Relaxed point defects in SbBiMg4Cu6O12 (P-31m)

Each is one defect in a periodic cell, named by the atoms that it adds and removes. Nearby atoms may have rearranged, and its site needn't be the most stable one. Unless it was free, the lattice is the bulk crystal's, which may come from another functional.

Sb in place of one O atom (Bi4Cu24Mg16O47Sb5, charge +3), loosely relaxed in r2SCAN+rVV10:
96
Lattice="10.7789 0 0 5.3894 9.3348 0 0 0 11.4805" pbc="T T T"
Mg 2.668 1.546 0.015
Mg 5.372 3.103 0.032
Sb 2.685 4.64 0.005
Sb 8.067 4.624 0.009
O 9.866 1.473 1.001
O 7.204 3.14 1.032
O 9.79 4.637 1.034
O 4.406 4.659 1.035
O 7.197 6.133 1.031
O 12.609 6.139 1.021
O 15.267 7.819 0.982
O 12.48 9.305 1.013
O 4.494 1.444 1.068
O 12.597 3.156 1.055
O 9.909 7.825 1.073
O 7.052 9.33 1.138
Cu 9.688 1.667 2.818
Cu 12.693 6.159 2.85
Cu 15.209 7.743 2.807
Cu 1.079 0.723 2.943
Cu 4.393 1.479 2.895
Cu 1.835 3.141 2.889
Cu 7.201 3.142 2.857
Cu 4.461 4.715 2.858
Cu 9.864 4.695 2.859
Cu 7.15 6.138 2.872
Cu 10.666 7.47 2.878
Cu 12.533 9.325 2.851
Sb 8.385 8.426 2.993
O 9.745 1.764 4.614
O 15.193 7.682 4.605
O 9.74 7.808 4.649
O 7.181 0.026 4.667
O 4.368 1.6 4.709
O 1.804 3.06 4.702
O 7.119 3.089 4.661
O 4.547 4.706 4.665
O 9.942 4.725 4.667
O 12.527 6.308 4.653
O 7.213 6.361 4.7
Bi 0.076 0.051 5.497
Mg 5.394 3.174 5.746
Bi 8.099 4.646 5.749
Mg 13.511 7.837 5.741
Bi 5.383 0.061 5.823
Mg 8.105 1.567 5.766
Mg 10.775 3.125 5.768
Bi 13.487 4.725 5.759
Mg 10.8 6.212 5.782
Mg 5.375 6.286 5.763
Mg 2.727 1.721 5.989
Mg 8.096 7.655 6.155
O 9.08 0.037 6.703
O 3.457 0.033 6.826
O 11.703 1.622 6.81
O 6.316 1.666 6.838
O 9.008 3.083 6.828
O 6.262 4.731 6.812
O 11.652 4.676 6.826
O 14.385 6.315 6.821
O 11.694 7.746 6.812
O 6.27 7.787 6.808
O 3.698 3.187 6.869
O 9.101 6.181 6.878
Cu 9.167 0.012 8.543
Cu 0.863 1.458 8.626
Cu 8.96 3.151 8.64
Cu 6.295 4.65 8.635
Cu 11.703 4.661 8.646
Cu 14.343 6.181 8.63
Cu 11.599 7.768 8.63
Cu 6.206 7.907 8.621
Cu 3.453 0.051 8.672
Cu 6.198 1.597 8.651
Cu 3.664 3.206 8.684
Cu 9.053 6.06 8.684
O 14.433 9.318 10.409
O 0.86 1.454 10.49
O 6.196 1.489 10.487
O 3.555 3.141 10.515
O 8.931 3.152 10.477
O 6.35 4.648 10.481
O 11.742 4.624 10.486
O 8.945 6.121 10.507
O 14.314 6.127 10.466
O 6.24 7.837 10.472
O 11.585 7.808 10.473
O 9.006 9.308 10.517
Mg 8.055 1.529 11.428
Mg 8.052 7.718 11.364
Mg 13.449 7.756 11.429
Mg 10.763 3.084 11.478
Mg 5.361 6.201 11.456
Mg 10.774 6.166 11.471
Sb 10.759 9.318 11.472
Sb 16.12 9.311 11.462

Sb in place of one O atom (Bi4Cu24Mg16O47Sb5, charge -1), loosely relaxed in r2SCAN+rVV10:
96
Lattice="10.7789 0 0 5.3894 9.3348 0 0 0 11.4805" pbc="T T T"
Sb 5.432 9.329 0.219
O 4.516 1.506 0.928
O 1.888 3.181 0.939
O 4.427 4.657 0.947
O 7.276 6.149 0.912
O 9.902 7.817 0.919
O 9.813 1.638 1.047
O 7.199 3.164 0.957
O 9.823 4.67 0.955
O 12.593 6.155 0.953
O 15.196 7.679 1.035
O 12.466 9.323 0.974
Cu 7.252 6.511 2.739
Sb 7.578 9.176 2.743
Cu 4.48 1.528 2.794
Cu 1.897 3.054 2.778
Cu 7.218 3.065 2.791
Cu 9.891 4.644 2.788
Cu 4.432 4.71 2.781
Cu 12.626 6.225 2.792
Cu 9.949 7.75 2.781
Cu 12.511 9.317 2.809
Cu 9.704 1.88 2.87
Cu 4.323 7.484 2.867
Cu 10.768 0.028 3.855
O 7.215 6.327 4.536
O 4.468 1.576 4.619
O 7.152 2.978 4.582
O 1.832 3.065 4.587
O 4.572 4.685 4.581
O 10.039 4.654 4.577
O 12.591 6.291 4.6
O 9.88 7.761 4.602
O 12.629 9.323 4.615
O 1.879 0.013 4.728
O 9.871 1.604 4.69
O 4.482 7.74 4.688
Mg 5.418 3.115 5.64
Mg 10.812 6.216 5.64
Bi 5.413 0.001 5.726
Mg 8.104 1.543 5.706
Mg 2.713 1.588 5.745
Mg 10.822 3.105 5.687
Bi 2.728 4.677 5.683
Bi 8.103 4.661 5.695
Mg 5.448 6.236 5.673
Mg 13.501 7.801 5.702
Mg 8.111 7.739 5.764
Bi 10.771 0.006 6.57
O 3.695 3.094 6.73
O 11.67 4.723 6.746
O 3.547 0.008 6.789
O 6.278 1.633 6.766
O 9.071 3.012 6.781
O 6.171 4.614 6.764
O 3.647 6.282 6.754
O 9.146 6.293 6.754
O 11.691 7.7 6.754
O 1.126 1.908 6.92
O 6.504 7.433 6.91
O 13.964 9.33 6.96
Cu 3.669 3.196 8.54
Cu 9.118 6.159 8.544
Cu 3.584 0.005 8.606
Cu 6.265 1.566 8.579
Cu 9.007 3.099 8.583
Cu 6.26 4.635 8.568
Cu 11.694 4.697 8.564
Cu 3.588 6.186 8.564
Cu 11.664 7.762 8.57
Cu 1.036 1.785 8.722
Cu 6.407 7.544 8.709
Cu 8.801 0.004 8.763
O 6.25 1.481 10.42
O 8.951 3.144 10.419
O 3.613 3.232 10.379
O 6.369 4.659 10.411
O 11.763 4.655 10.413
O 9.022 6.074 10.373
O 14.332 6.172 10.402
O 11.634 7.844 10.414
O 0.908 1.516 10.526
O 6.284 7.812 10.511
O 8.988 9.328 10.465
O 14.514 9.33 10.579
Mg 8.142 7.633 11.226
Mg 2.753 1.673 11.286
Mg 5.409 3.124 11.416
Sb 8.098 4.628 11.416
Sb 2.709 4.693 11.412
Mg 5.392 6.22 11.436
Mg 10.8 6.194 11.41
Mg 13.482 7.777 11.446
Sb 10.773 9.334 11.425
Mg 8.094 1.543 11.46
Mg 10.783 3.1 11.453

Sb in place of one O atom (Bi4Cu24Mg16O47Sb5, charge -3), loosely relaxed in r2SCAN+rVV10:
96
Lattice="10.7789 0 0 5.3894 9.3348 0 0 0 11.4805" pbc="T T T"
Mg 13.522 7.78 0
Sb 0.082 0.008 0.239
O 4.561 1.517 0.912
O 1.906 3.165 0.927
O 7.217 3.158 0.946
O 4.469 4.656 0.94
O 9.848 4.667 0.948
O 7.294 6.138 0.922
O 9.957 7.798 0.921
O 9.811 1.655 1.025
O 12.619 6.162 0.951
O 12.5 9.333 0.978
O 4.458 7.714 1.086
Sb 7.69 9.127 2.653
Cu 7.138 0.003 2.822
Cu 4.496 1.572 2.788
Cu 9.463 1.926 2.829
Cu 1.825 2.834 2.75
Cu 7.145 3.051 2.784
Cu 4.589 4.665 2.767
Cu 9.903 4.66 2.785
Cu 12.542 6.3 2.783
Cu 7.189 6.486 2.757
Cu 10.035 7.684 2.794
Cu 4.466 7.734 2.938
Cu 11.019 0.512 3.751
O 1.712 2.885 4.536
O 4.687 4.678 4.541
O 4.448 1.562 4.611
O 7.113 2.949 4.571
O 10.021 4.65 4.568
O 7.183 6.341 4.55
O 12.486 6.415 4.562
O 9.842 7.742 4.608
O 12.608 9.333 4.631
O 9.753 1.637 4.654
O 15.273 7.812 4.747
O 7.309 9.307 4.677
Bi 2.687 4.656 5.647
Mg 8.052 1.533 5.731
Mg 5.381 3.112 5.655
Mg 10.786 3.096 5.71
Bi 8.073 4.646 5.695
Mg 5.405 6.214 5.688
Mg 10.784 6.202 5.662
Mg 13.462 7.779 5.706
Bi 10.772 9.322 5.726
Mg 2.684 1.571 5.759
Mg 8.085 7.725 5.759
Bi 16.088 9.267 6.433
O 6.262 1.619 6.767
O 3.704 2.99 6.761
O 9.028 2.973 6.793
O 6.145 4.603 6.789
O 11.534 4.703 6.784
O 9.099 6.305 6.761
O 14.432 6.343 6.79
O 11.654 7.703 6.775
O 8.904 9.312 6.792
O 1.067 1.836 6.902
O 6.475 7.444 6.922
O 13.944 9.319 6.976
Cu 3.693 3.127 8.546
Cu 9.098 6.183 8.55
Cu 6.256 1.573 8.575
Cu 8.987 3.088 8.582
Cu 6.246 4.621 8.581
Cu 11.67 4.702 8.575
Cu 3.616 6.254 8.586
Cu 11.67 7.743 8.583
Cu 8.956 9.324 8.609
Cu 1.031 1.725 8.694
Cu 6.408 7.57 8.719
Cu 14.222 9.313 8.767
O 6.28 1.474 10.415
O 8.971 3.149 10.417
O 3.639 3.23 10.386
O 6.392 4.663 10.42
O 11.79 4.661 10.421
O 9.039 6.084 10.385
O 3.589 6.185 10.432
O 11.679 7.845 10.426
O 0.928 1.517 10.513
O 6.313 7.814 10.532
O 9.014 9.321 10.478
O 14.55 9.319 10.584
Mg 2.776 1.67 11.283
Mg 8.168 7.635 11.264
Mg 8.115 1.541 11.431
Mg 5.432 3.125 11.399
Mg 10.809 3.103 11.438
Sb 8.12 4.629 11.419
Sb 2.737 4.69 11.425
Mg 10.833 6.193 11.404
Sb 10.804 9.327 11.429
Mg 5.416 6.232 11.461

Sb in place of one Cu atom (Bi4Cu23Mg16O48Sb5, charge +2), loosely relaxed in r2SCAN+rVV10:
96
Lattice="10.7789 0 0 5.3894 9.3348 0 0 0 11.4805" pbc="T T T"
Mg 10.77 3.106 0
Mg 5.391 6.218 0.007
Mg 13.466 7.769 -0.001
Sb 16.135 9.325 0.005
O 4.535 1.497 1.006
O 9.914 1.487 1.026
O 1.849 3.145 1.008
O 7.218 3.168 1.007
O 4.418 4.653 1.011
O 9.809 4.662 1.013
O 12.6 6.144 1.018
O 7.234 6.153 1.018
O 4.522 7.832 1.027
O 9.906 7.843 1.013
O 12.495 9.33 1.017
O 7.118 9.328 1.054
Cu 4.894 1.795 2.847
Cu 1.837 3.083 2.844
Cu 7.181 3.132 2.841
Cu 4.474 4.626 2.843
Cu 9.832 4.674 2.844
Cu 12.572 6.169 2.846
Cu 9.853 7.773 2.843
Cu 7.146 0.019 2.851
Sb 2.6 0.451 2.866
Cu 9.827 1.519 2.854
Cu 7.22 6.135 2.851
Cu 15.209 7.796 2.856
O 7.217 9.333 4.647
O 4.441 1.574 4.66
O 9.83 1.588 4.663
O 1.775 3.026 4.665
O 7.131 3.061 4.658
O 4.521 4.652 4.657
O 9.913 4.66 4.656
O 7.152 6.264 4.662
O 12.517 6.253 4.654
O 9.821 7.743 4.66
O 15.215 7.727 4.665
O 12.597 9.328 4.665
Mg 8.054 1.557 5.74
Mg 10.754 3.101 5.728
Bi 8.064 4.658 5.744
Bi 13.459 4.672 5.742
Mg 5.373 6.216 5.729
Mg 10.757 6.203 5.74
Mg 13.442 7.763 5.739
Mg 5.374 3.117 5.755
Mg 8.062 7.751 5.78
Bi 10.774 9.325 5.769
Bi 16.099 9.322 5.775
Mg 2.672 1.57 5.881
O 6.288 1.604 6.809
O 11.658 1.593 6.823
O 3.617 3.079 6.812
O 8.988 3.059 6.801
O 11.615 4.641 6.8
O 6.221 4.673 6.806
O 9 6.254 6.805
O 14.381 6.263 6.804
O 6.293 7.732 6.815
O 11.675 7.71 6.807
O 8.91 9.317 6.813
O 14.253 9.328 6.821
Cu 6.262 1.528 8.623
Cu 11.592 1.539 8.64
Cu 8.971 3.142 8.622
Cu 3.597 3.191 8.621
Cu 11.691 4.629 8.623
Cu 6.313 4.69 8.623
Cu 8.967 6.181 8.623
Cu 14.345 6.187 8.626
Cu 6.267 7.8 8.639
Cu 11.639 7.779 8.629
Cu 9.013 9.29 8.631
Cu 14.365 9.328 8.638
O 6.255 1.49 10.459
O 11.624 1.476 10.48
O 3.568 3.191 10.452
O 8.947 3.168 10.465
O 11.754 4.644 10.468
O 6.362 4.678 10.464
O 8.955 6.151 10.463
O 14.334 6.163 10.472
O 11.633 7.83 10.473
O 6.252 7.851 10.487
O 9.052 9.325 10.471
O 14.425 9.328 10.476
Mg 2.7 1.581 11.33
Mg 5.398 3.12 11.442
Mg 8.086 7.748 11.434
Sb 5.4 0.001 11.463
Mg 8.079 1.556 11.47
Sb 2.697 4.669 11.472
Sb 8.086 4.66 11.469
Mg 10.779 6.204 11.462

Sb in place of one Mg atom (Bi4Cu24Mg15O48Sb5, charge +3), loosely relaxed in r2SCAN+rVV10:
96
Lattice="10.7789 0 0 5.3894 9.3348 0 0 0 11.4805" pbc="T T T"
Sb 10.78 3.11 0
O 1.697 0.043 0.983
O 4.532 1.498 1.01
O 9.954 1.579 1.002
O 7.276 3.175 0.982
O 12.516 3.158 1.001
O 9.866 4.59 1.001
O 4.442 4.651 1.016
O 12.587 6.113 0.984
O 7.223 6.188 1.017
O 9.91 7.843 1.009
O 15.282 7.827 1.016
O 12.506 9.327 1.009
Cu 1.743 0.027 2.842
Cu 7.234 3.144 2.842
Cu 12.579 6.17 2.843
Cu 4.513 1.521 2.857
Cu 9.917 1.594 2.875
Cu 12.528 3.111 2.874
Cu 9.89 4.617 2.874
Cu 4.461 4.656 2.864
Cu 7.207 6.198 2.865
Cu 9.903 7.814 2.856
Cu 15.281 7.808 2.865
Cu 12.533 9.329 2.857
O 1.837 0.002 4.656
O 7.236 -0.001 4.668
O 4.465 1.597 4.668
O 9.854 1.597 4.677
O 1.772 3.065 4.677
O 7.169 3.074 4.655
O 4.54 4.663 4.672
O 9.93 4.667 4.677
O 7.164 6.266 4.672
O 12.552 6.256 4.656
O 9.857 7.735 4.668
O 15.242 7.736 4.672
Bi 5.39 0 5.735
Mg 2.698 1.553 5.738
Mg 8.08 1.553 5.737
Mg 5.389 3.106 5.735
Mg 10.778 3.111 5.739
Bi 2.697 4.668 5.735
Bi 8.08 4.669 5.737
Mg 5.389 6.222 5.737
Mg 10.779 6.226 5.736
Mg 8.087 7.78 5.735
Mg 13.469 7.779 5.736
Bi 5.39 9.328 5.735
O 3.544 -0.001 6.804
O 8.943 0.001 6.815
O 0.923 1.596 6.799
O 6.312 1.597 6.804
O 3.611 3.074 6.814
O 9.005 3.066 6.8
O 6.238 4.663 6.801
O 11.626 4.669 6.8
O 9.004 6.256 6.815
O 14.392 6.266 6.802
O 6.315 7.737 6.801
O 11.701 7.735 6.804
Cu 3.636 -0.001 8.616
Cu 9.037 0.022 8.628
Cu 6.26 1.522 8.616
Cu 11.636 1.589 8.602
Cu 3.55 3.141 8.627
Cu 9.035 3.122 8.602
Cu 11.656 4.624 8.603
Cu 6.319 4.659 8.609
Cu 8.979 6.165 8.628
Cu 14.348 6.203 8.61
Cu 6.278 7.809 8.609
Cu 11.657 7.814 8.615
O 9.084 0.044 10.489
O 6.247 1.499 10.463
O 11.602 1.582 10.474
O 3.503 3.177 10.487
O 9.042 3.163 10.475
O 11.689 4.591 10.476
O 6.336 4.653 10.457
O 8.971 6.114 10.488
O 14.333 6.188 10.458
O 6.275 7.828 10.457
O 11.647 7.843 10.462
O 9.052 9.328 10.463
Sb 5.39 0.001 11.477
Mg 2.766 1.514 11.475
Mg 8.013 1.513 11.476
Mg 5.389 3.085 11.477
Sb 2.772 4.711 11.479
Sb 8.005 4.714 11.477
Mg 5.39 6.222 11.477
Mg 10.778 6.305 11.478
Mg 8.107 7.791 11.477
Mg 13.451 7.792 11.477
Sb 5.39 9.243 11.478

Sb in place of one Mg atom (Bi4Cu24Mg15O48Sb5, charge +1), loosely relaxed in r2SCAN+rVV10:
96
Lattice="10.7789 0 0 5.3894 9.3348 0 0 0 11.4805" pbc="T T T"
O 1.727 0.003 1.008
O 7.114 -0.001 1.008
O 4.529 1.492 1.004
O 9.912 1.496 0.994
O 1.832 3.167 0.996
O 7.224 3.171 1.01
O 4.422 4.663 0.998
O 9.813 4.67 0.999
O 7.224 6.164 0.998
O 12.608 6.16 1.008
O 9.917 7.843 1.008
O 15.302 7.841 0.999
Cu 1.841 0.017 2.843
Cu 7.148 0.004 2.842
Cu 4.511 1.528 2.839
Cu 9.899 1.653 2.813
Cu 7.184 3.067 2.846
Cu 12.485 3.079 2.814
Cu 9.947 4.602 2.818
Cu 4.514 4.651 2.825
Cu 12.538 6.245 2.843
Cu 7.185 6.254 2.825
Cu 9.892 7.817 2.842
Cu 15.251 7.765 2.827
O 4.65 4.642 4.625
O 7.123 6.37 4.627
O 15.17 7.641 4.628
O 1.903 0.023 4.652
O 7.243 0.003 4.655
O 4.463 1.599 4.654
O 9.857 1.725 4.652
O 7.157 3.013 4.656
O 12.445 3.008 4.654
O 10.04 4.604 4.657
O 12.507 6.293 4.653
O 9.859 7.728 4.655
Mg 2.731 1.535 5.737
Mg 8.05 1.534 5.737
Mg 5.39 3.08 5.737
Sb 10.782 3.109 5.74
Bi 2.818 4.735 5.737
Bi 7.959 4.739 5.744
Mg 5.389 6.22 5.737
Mg 10.781 6.263 5.737
Mg 8.111 7.792 5.737
Mg 13.448 7.792 5.737
Bi 5.392 9.19 5.732
Bi 10.781 9.333 5.736
O 3.54 0.004 6.817
O 8.886 0.022 6.817
O 6.319 1.601 6.818
O 11.704 1.721 6.82
O 3.621 3.015 6.821
O 9.117 3.005 6.822
O 6.118 4.646 6.848
O 11.525 4.605 6.821
O 9.059 6.301 6.821
O 14.432 6.37 6.849
O 6.386 7.646 6.848
O 11.702 7.73 6.819
Cu 8.946 0.019 8.626
Cu 6.272 1.52 8.631
Cu 3.593 3.065 8.63
Cu 6.266 4.655 8.648
Cu 14.37 6.247 8.649
Cu 9.022 6.254 8.631
Cu 6.314 7.764 8.649
Cu 11.662 7.81 8.634
Cu 9.023 9.325 8.631
Cu 11.655 1.645 8.658
Cu 9.078 3.075 8.662
Cu 11.607 4.603 8.66
O 9.053 0.003 10.463
O 0.866 1.495 10.477
O 6.251 1.493 10.465
O 3.554 3.171 10.465
O 8.947 3.169 10.479
O 6.359 4.663 10.475
O 11.744 4.669 10.479
O 8.951 6.161 10.465
O 14.334 6.164 10.477
O 6.255 7.841 10.476
O 11.641 7.843 10.469
O 9.056 9.333 10.465
Sb 5.39 0.001 11.477
Mg 2.699 1.553 11.475
Mg 8.08 1.553 11.476
Mg 5.389 3.109 11.476
Mg 10.779 3.111 11.478
Sb 2.696 4.667 11.479
Sb 8.084 4.668 11.478
Mg 5.39 6.223 11.477
Mg 10.779 6.227 11.479
Mg 8.086 7.78 11.476
Mg 13.472 7.78 11.477
Sb 5.389 9.332 11.478
